Relaxed surfaces of Ba2Mg2Pd3Ag12 (R-3m)

Miller indices refer to the conventional cell with roughly a = 9.7 Å, c = 14.2 Å. A slab's termination, or an adsorbate's site, needn't be the most stable one. Unless it was free, the lattice is the bulk crystal's, which may come from another functional.

A (10-11) slab (12 Ag, 2 Ba, 2 Mg and 3 Pd atoms), relaxed in RPBE with the first 11 atoms held:
19
Lattice="7.5147 0 0 -1.0319 7.4435 0 0 0 22.0494" pbc="T T F"
Ba 1.303 5.41 6.631
Ag 1.672 1.68 6.739
Ag 5.048 5.557 6.739
Ag 4.617 0.662 7.102
Ag 6.461 2.779 7.102
Ag 3.696 3.326 8.153
Mg 7.487 0.024 8.43
Pd 2.725 0.899 9.205
Ag 0.856 3.066 9.205
Pd 5.967 4.62 9.205
Ag 3.563 6.175 9.205
Mg 5.469 1.781 9.915
Ag 0.742 5.899 10.232
Ag 0.854 1.137 11.334
Ag 5.473 6.441 11.334
Ag 3.67 0.025 11.689
Ag 6.962 3.805 11.689
Ba 3.241 3.722 11.914
Pd 5.815 1.48 12.51

A (10-11) slab with O added as an adsorbate (12 Ag, 2 Ba, 2 Mg, 1 O and 3 Pd atoms), relaxed in RPBE with the first 8 atoms held:
20
Lattice="7.5147 0 0 -1.0319 7.4435 0 0 0 22.0494" pbc="T T F"
Pd 5.822 1.474 6.989
Ba 3.225 3.736 7.627
Ag 3.672 0.04 7.851
Ag 6.947 3.8 7.851
Ag 0.847 1.149 8.206
Ag 5.461 6.446 8.206
Ag 0.705 5.931 9.251
Mg 5.478 1.774 9.57
Pd 2.747 1.022 10.247
Ag 0.867 3.167 10.348
Pd 5.849 4.584 10.251
Ag 3.463 6.148 10.347
Mg -0.969 7.384 11.101
Ag 3.638 3.374 11.495
Ag 4.542 0.71 12.403
Ag 6.4 2.845 12.404
Ag 1.639 1.715 12.768
Ag 5.002 5.582 12.77
O -0.453 6.939 12.924
Ba 1.253 5.451 13.261

A (10-11) slab (12 Ag, 2 Ba, 2 Mg and 3 Pd atoms), relaxed in RPBE with the first 8 atoms held:
19
Lattice="7.5147 0 0 -1.0319 7.4435 0 0 0 22.0494" pbc="T T F"
Pd 5.822 1.474 6.989
Ba 3.225 3.736 7.627
Ag 3.672 0.04 7.851
Ag 6.947 3.8 7.851
Ag 0.847 1.149 8.206
Ag 5.461 6.446 8.206
Ag 0.705 5.931 9.251
Mg 5.478 1.774 9.57
Pd 2.706 0.894 10.335
Ag 0.934 3.149 10.302
Pd 5.969 4.641 10.336
Ag 3.492 6.086 10.302
Mg 7.482 0.029 11.005
Ag 3.72 3.305 11.404
Ag 4.637 0.638 12.371
Ag 6.487 2.762 12.371
Ag 1.65 1.693 12.782
Ag 5.032 5.577 12.782
Ba 1.277 5.432 12.927

A (10-11) slab with CO added as an adsorbate (12 Ag, 2 Ba, 1 C, 2 Mg, 1 O and 3 Pd atoms), relaxed in RPBE with the first 11 atoms held:
21
Lattice="7.5147 0 0 -1.0319 7.4435 0 0 0 22.0494" pbc="T T F"
Ba 1.303 5.41 6.631
Ag 1.672 1.68 6.739
Ag 5.048 5.557 6.739
Ag 4.617 0.662 7.102
Ag 6.461 2.779 7.102
Ag 3.696 3.326 8.153
Mg 7.487 0.024 8.43
Pd 2.725 0.899 9.205
Ag 0.856 3.066 9.205
Pd 5.967 4.62 9.205
Ag 3.563 6.175 9.205
Mg 5.482 1.77 9.992
Ag 0.724 5.915 10.262
Ag 0.823 1.132 11.311
Ag 5.474 6.472 11.311
Ag 3.717 0.063 11.678
Ag 6.931 3.753 11.678
Ba 3.147 3.804 11.961
Pd 5.89 1.415 12.828
C 4.926 2.255 14.245
O 4.11 2.965 14.716

A (10-11) slab with CO added as an adsorbate (12 Ag, 2 Ba, 1 C, 2 Mg, 1 O and 3 Pd atoms), relaxed in RPBE with the first 11 atoms held:
21
Lattice="7.5147 0 0 -1.0319 7.4435 0 0 0 22.0494" pbc="T T F"
Ba 1.303 5.41 6.631
Ag 1.672 1.68 6.739
Ag 5.048 5.557 6.739
Ag 4.617 0.662 7.102
Ag 6.461 2.779 7.102
Ag 3.696 3.326 8.153
Mg 7.487 0.024 8.43
Pd 2.725 0.899 9.205
Ag 0.856 3.066 9.205
Pd 5.967 4.62 9.205
Ag 3.563 6.175 9.205
Mg 5.491 1.765 9.95
Ag 0.724 5.912 10.26
Ag 0.808 1.132 11.311
Ag 5.469 6.475 11.318
Ag 3.713 0.05 11.678
Ag 6.937 3.756 11.68
Ba 3.188 3.762 11.94
Pd 5.874 1.424 12.83
C 4.956 2.177 14.32
O 4.307 2.706 15.135
